Relaxed crystal structures

Ba2CmMoO6 (P-1), relaxed in r2SCAN+U:
{"group": "P-1", "cell": {"a": 5.973, "b": 5.991, "c": 6.013, "alpha": 119.08, "beta": 119.24, "gamma": 91.11}, "sites": [["Ba", "2i", 0.2484, 0.7448, 0.4954], ["Cm", "1a", 0, 0, 0], ["Mo", "1e", 0.5, 0.5, 0], ["O", "2i", 0.2293, 0.6964, 0.0035], ["O", "2i", 0.2756, 0.2827, 0.532], ["O", "2i", 0.3014, 0.2261, 0.9771]]}

Ba6Cm2Mo3O18 (R-3), relaxed in r2SCAN+U:
{"group": "R-3", "cell": {"a": 5.949, "c": 43.113}, "sites": [["Ba", "6c", 0, 0, 0.364], ["Ba", "6c", 0, 0, 0.0889], ["Ba", "6c", 0, 0, 0.1875], ["Cm", "6c", 0, 0, 0.2747], ["Mo", "3a", 0, 0, 0], ["Mo", "6c", 0, 0, 0.4505], ["O", "18f", 0.3043, 0.1814, 0.0255], ["O", "18f", 0.0318, 0.4898, 0.0865], ["O", "18f", 0.6464, 0.8487, 0.137]]}

Cm2MoO6 (C2/c), relaxed in r2SCAN+U:
{"group": "C2/c", "cell": {"a": 16.746, "b": 11.373, "c": 5.496, "beta": 108.21}, "sites": [["Cm", "4e", 0, 0.1115, 0.25], ["Cm", "4e", 0, 0.6338, 0.25], ["Cm", "8f", 0.1703, 0.1173, 0.8827], ["Mo", "8f", 0.1546, 0.3588, 0.4377], ["O", "8f", 0.0927, 0.0171, 0.0819], ["O", "8f", 0.1067, 0.2801, 0.1409], ["O", "8f", 0.0741, 0.2377, 0.5872], ["O", "8f", 0.0816, 0.4651, 0.4811], ["O", "8f", 0.2321, 0.446, 0.3578], ["O", "8f", 0.2273, 0.2985, 0.7294]]}

Ba6Cm2Mo3O18 (P-1), relaxed in r2SCAN+U:
{"group": "P-1", "cell": {"a": 5.976, "b": 8.505, "c": 10.367, "alpha": 65.7, "beta": 73.64, "gamma": 90.91}, "sites": [["Ba", "2i", 0.4921, 0.2258, -0.002], ["Ba", "2i", 0.1682, 0.9125, 0.6882], ["Ba", "2i", 0.1563, 0.3878, 0.6893], ["Cm", "2i", 0.6726, 0.6649, 0.6662], ["Mo", "1c", 0, 0.5, 0], ["Mo", "2i", 0.6681, 0.1662, 0.6624], ["O", "2i", 1.0485, 0.7092, 0.0141], ["O", "2i", 0.1851, 0.3918, 0.1337], ["O", "2i", 0.7118, 0.4234, 0.1714], ["O", "2i", 0.6778, 0.3861, 0.6835], ["O", "2i", 0.6603, 0.9522, 0.6368], ["O", "2i", 0.8475, 0.0824, 0.7876], ["O", "2i", 0.3879, 0.0807, 0.8207], ["O", "2i", 0.9418, 0.2734, 0.4831], ["O", "2i", 0.4681, 0.256, 0.53]]}

Ba6Cm2Mo3O18 (P-1), relaxed in r2SCAN+U:
{"group": "P-1", "cell": {"a": 6.014, "b": 5.973, "c": 14.663, "alpha": 89.93, "beta": 89.84, "gamma": 120.06}, "sites": [["Ba", "2i", 0.3369, 0.6659, 0.0902], ["Ba", "2i", 0.0015, 0.0021, 0.271], ["Ba", "2i", 0.6693, 0.3352, 0.4258], ["Cm", "2i", 0.67, 0.3338, 0.1691], ["Mo", "1a", 0, 0, 0], ["Mo", "2i", 0.3344, 0.669, 0.3392], ["O", "2i", 0.3216, 0.1659, 0.066], ["O", "2i", 0.8417, 0.1067, 0.0905], ["O", "2i", 0.89, 0.6796, 0.0653], ["O", "2i", 0.6347, 0.8626, 0.4017], ["O", "2i", 0.1448, 0.7666, 0.4089], ["O", "2i", 0.2413, 0.3696, 0.4023], ["O", "2i", 0.0247, 0.4801, 0.2562], ["O", "2i", 0.5185, 0.5562, 0.2471], ["O", "2i", 0.4391, -0.0286, 0.2536]]}

Ba2MoO5 (Pnma), relaxed in r2SCAN+U:
{"group": "Pnma", "cell": {"a": 7.416, "b": 5.756, "c": 11.456}, "sites": [["Ba", "4c", 0.1847, 0.25, 0.416], ["Ba", "4c", 0.4763, 0.25, 0.711], ["Mo", "4c", 0.1826, 0.25, 0.0673], ["O", "8d", 0.3246, 0.0105, 0.1154], ["O", "4c", 0.0288, 0.25, 0.1946], ["O", "4c", 0.2754, 0.25, 0.9097], ["O", "4a", 0, 0, 0]]}

Cm2MoO6 (P212121), relaxed in r2SCAN+U:
{"group": "P2_12_12_1", "cell": {"a": 5.373, "b": 8.709, "c": 10.512}, "sites": [["Cm", "4a", 0.0104, 0.3945, 0.4261], ["Cm", "4a", 0.5011, 0.7073, 0.303], ["Mo", "4a", 0.0444, -0.0061, 0.3859], ["O", "4a", 0.2576, 0.176, 0.411], ["O", "4a", 0.8719, 0.9657, 0.5434], ["O", "4a", 0.2951, 0.8786, 0.4671], ["O", "4a", 0.8499, 0.8592, 0.2956], ["O", "4a", 0.258, 0.9799, 0.2315], ["O", "4a", 0.7994, 0.154, 0.3515]]}

Cm2MoO6 (P2/c), relaxed in r2SCAN+U:
{"group": "P2/c", "cell": {"a": 7.781, "b": 5.479, "c": 11.645, "beta": 103.68}, "sites": [["Cm", "2e", 0, 0.7325, 0.25], ["Cm", "2f", 0.5, 0.6853, 0.25], ["Cm", "4g", 0.194, 0.2002, 0.0773], ["Mo", "4g", 0.2845, 0.2487, 0.391], ["O", "4g", 0.1442, 0.4965, 0.4298], ["O", "4g", 0.5048, 0.3624, 0.3925], ["O", "4g", 0.2938, 0.0049, 0.2751], ["O", "4g", 0.2237, 0.473, 0.2315], ["O", "4g", 0.0657, 0.0283, 0.3968], ["O", "4g", 0.3626, 0.1444, 0.5445]]}

Ba6Cm2Mo3O18 (R-3), relaxed in r2SCAN+U:
{"group": "R-3", "cell": {"a": 5.976, "c": 87.027}, "sites": [["Ba", "6c", 0, 0, 0.4331], ["Ba", "6c", 0, 0, 0.1281], ["Ba", "6c", 0, 0, 0.177], ["Ba", "6c", 0, 0, 0.2638], ["Ba", "6c", 0, 0, 0.0386], ["Ba", "6c", 0, 0, 0.3457], ["Cm", "6c", 0, 0, 0.22], ["Cm", "6c", 0, 0, 0.389], ["Mo", "6c", 0, 0, 0.0843], ["Mo", "6c", 0, 0, 0.4756], ["Mo", "6c", 0, 0, 0.3061], ["O", "18f", 0.303, 0.1845, 0.097], ["O", "18f", 0.032, 0.4859, 0.127], ["O", "18f", 0.6449, 0.8524, 0.152], ["O", "18f", 0.6961, 0.8132, 0.0719], ["O", "18f", 0.9684, 0.527, 0.0418], ["O", "18f", 0.3704, 0.1349, 0.0162]]}

Ba6Cm2Mo3O18 (P-1), relaxed in r2SCAN+U:
{"group": "P-1", "cell": {"a": 5.98, "b": 5.948, "c": 29.292, "alpha": 90.08, "beta": 83.85, "gamma": 120}, "sites": [["Ba", "2i", 0.1344, 0.5682, 0.2995], ["Ba", "2i", 0.7434, 0.8745, 0.385], ["Ba", "2i", 0.6465, 0.8228, 0.5313], ["Ba", "2i", 0.4769, 0.7345, 0.792], ["Ba", "2i", 0.9209, 0.9607, 0.1158], ["Ba", "2i", 0.3057, 0.6538, 0.0375], ["Cm", "2i", 0.5588, 0.7775, 0.6605], ["Cm", "2i", 0.2178, 0.6116, 0.1674], ["Mo", "2i", 0.8295, 0.9179, 0.2528], ["Mo", "2i", 0.0468, 0.5278, 0.4268], ["Mo", "2i", 0.3891, 0.6951, 0.9187], ["O", "2i", 0.1267, 0.0647, 0.287], ["O", "2i", 0.6439, 0.0156, 0.2986], ["O", "2i", 0.6907, 0.5857, 0.2861], ["O", "2i", 0.5294, 0.7686, 0.2198], ["O", "2i", 0.0159, 0.8243, 0.207], ["O", "2i", 0.9676, 0.2523, 0.2205], ["O", "2i", 0.7697, 0.373, 0.3825], ["O", "2i", 0.2476, 0.4171, 0.3789], ["O", "2i", 0.2006, 0.8489, 0.3824], ["O", "2i", 0.3418, 0.6942, 0.4553], ["O", "2i", 0.8498, 0.6481, 0.4578], ["O", "2i", 0.8975, 0.2025, 0.4554], ["O", "2i", 0.8925, 0.4761, 0.1233], ["O", "2i", 0.3973, 0.4024, 0.1282], ["O", "2i", 0.4743, 0.9854, 0.124], ["O", "2i", 0.3302, 0.1248, 0.0496], ["O", "2i", 0.8231, 0.2164, 0.0459], ["O", "2i", 0.7287, 0.617, 0.0497]]}
